Relaxed structures: Fm-3m VN(100) on Pnnm FeP2(101)

4 cells of VN(100) on 1 of FeP2(101), with [01-1] along [10-1]; the film is strained by −3.0% and −3.1% in the plane and +2.0% along its normal. The learned potential PET-MAD placed the film on the substrate, for up to three pairs of terminations. DFT then relaxed up to 6 Å on each side of the interface, with the rest of the substrate held and the rest of the film rigid, and the same atoms of each slab alone.

The interface (20 Fe, 24 N, 40 P and 24 V atoms), relaxed in r2SCAN+rVV10:
108
Lattice="5.6158 0 0 0 5.6211 0 0 0 48" pbc="T T F"
P 5.399 3.595 6.514
P 2.589 4.847 6.512
Fe 3.391 2.865 6.859
Fe 0.584 5.574 6.856
P 4.145 0.76 6.997
P 1.336 2.056 6.997
P 4.111 3.536 8.754
P 1.305 4.899 8.751
Fe 4.841 0.008 9.162
Fe 2.03 2.805 9.161
P 2.793 0.748 9.541
P 5.598 2.064 9.541
P 2.808 3.545 11.099
P 0 4.886 11.099
Fe 3.544 0 11.505
Fe 0.736 2.811 11.505
P 1.471 0.735 11.91
P 4.279 2.076 11.91
P 1.499 3.545 13.473
P 4.307 4.886 13.473
Fe 2.235 0 13.879
Fe 5.043 2.811 13.879
P 0.163 0.735 14.284
P 2.971 2.076 14.284
P 0.191 3.545 15.847
P 2.999 4.886 15.847
Fe 0.927 0 16.253
Fe 3.735 2.811 16.253
P 4.47 0.735 16.658
P 1.662 2.076 16.658
P 4.498 3.545 18.221
P 1.69 4.886 18.221
Fe 5.234 0 18.627
Fe 2.426 2.811 18.627
P 3.162 0.735 19.032
P 0.354 2.076 19.032
P 3.19 3.545 20.595
P 0.382 4.886 20.595
Fe 3.925 0 21.001
Fe 1.117 2.811 21.001
P 1.853 0.735 21.406
P 4.661 2.076 21.406
P 1.881 3.545 22.969
P 4.689 4.886 22.969
Fe 2.617 0 23.375
Fe 5.425 2.811 23.375
P 0.547 0.734 23.782
P 3.359 2.076 23.79
P 0.567 3.548 25.347
P 3.381 4.893 25.351
Fe 1.309 5.613 25.744
Fe 4.132 2.818 25.758
P 4.862 0.747 26.144
P 2.054 2.06 26.133
P 4.788 3.54 27.816
P 2.027 4.834 27.762
Fe 2.744 2.762 28.046
Fe 0.012 0.003 28.161
P 0.711 2.123 28.518
P 3.49 0.682 28.569
V 0.358 5.586 30.213
N 1.858 4.256 30.839
N 4.747 4.222 30.912
N 1.852 1.317 31.005
V 0.616 2.769 30.978
V 3.253 5.616 31.014
N 4.761 1.348 31.055
V 3.327 2.785 31.09
V 1.891 1.375 32.95
V 1.901 4.201 32.86
V 4.729 4.189 32.879
V 4.726 1.365 32.968
N 0.504 2.8 33.124
N 3.306 2.801 33.1
N 3.307 5.592 33.115
N 0.508 5.589 33.191
N 1.911 1.38 35.185
N 4.72 1.384 35.192
N 1.915 4.191 35.171
N 4.715 4.189 35.182
V 0.508 2.796 35.334
V 3.303 2.781 35.334
V 0.514 5.59 35.292
V 3.323 5.591 35.335
V 1.91 1.379 37.3
V 4.718 1.379 37.3
N 0.506 2.784 37.3
N 3.313 2.784 37.3
V 1.91 4.189 37.3
V 4.718 4.189 37.3
N 0.506 5.595 37.3
N 3.313 5.595 37.3
N 1.91 1.374 39.354
N 4.718 1.374 39.354
N 1.91 4.185 39.354
N 4.718 4.185 39.354
V 0.504 2.779 39.524
V 3.312 2.779 39.524
V 0.504 5.59 39.524
V 3.312 5.59 39.524
V 1.91 1.38 41.326
V 4.718 1.38 41.326
V 1.91 4.19 41.326
V 4.718 4.19 41.326
N 0.509 2.787 41.606
N 3.317 2.787 41.606
N 0.509 5.597 41.606
N 3.317 5.597 41.606

The strained slab of Fm-3m VN(100) alone (24 N and 24 V atoms), relaxed in r2SCAN+rVV10:
48
Lattice="5.6158 0 0 0 5.6211 0 0 0 24" pbc="T T F"
N 1.772 1.265 6.589
N 4.581 1.265 6.589
N 1.773 4.076 6.589
N 4.58 4.076 6.589
V 0.368 2.671 6.9
V 3.176 2.67 6.9
V 0.369 5.481 6.9
V 3.176 5.481 6.9
V 1.774 1.27 8.71
V 4.576 1.266 8.711
V 1.768 4.076 8.711
V 4.582 4.08 8.71
N 0.365 2.671 8.865
N 3.177 2.675 8.865
N 0.369 5.486 8.865
N 3.173 5.481 8.865
N 1.768 1.27 10.887
N 4.576 1.273 10.888
N 1.768 4.083 10.888
N 4.576 4.081 10.887
V 0.369 2.679 11.083
V 3.168 2.674 11.084
V 0.36 5.484 11.084
V 3.177 5.49 11.083
V 1.771 1.269 13.034
V 4.579 1.269 13.034
N 0.367 2.675 13.034
N 3.175 2.675 13.034
V 1.771 4.08 13.034
V 4.579 4.08 13.034
N 0.367 5.485 13.034
N 3.175 5.485 13.034
N 1.771 1.265 15.088
N 4.579 1.265 15.088
N 1.771 4.075 15.088
N 4.579 4.075 15.088
V 0.365 2.669 15.258
V 3.173 2.669 15.258
V 0.365 5.48 15.258
V 3.173 5.48 15.258
V 1.772 1.27 17.06
V 4.58 1.27 17.06
V 1.772 4.081 17.06
V 4.58 4.081 17.06
N 0.37 2.677 17.34
N 3.178 2.677 17.34
N 0.37 5.487 17.34
N 3.178 5.487 17.34
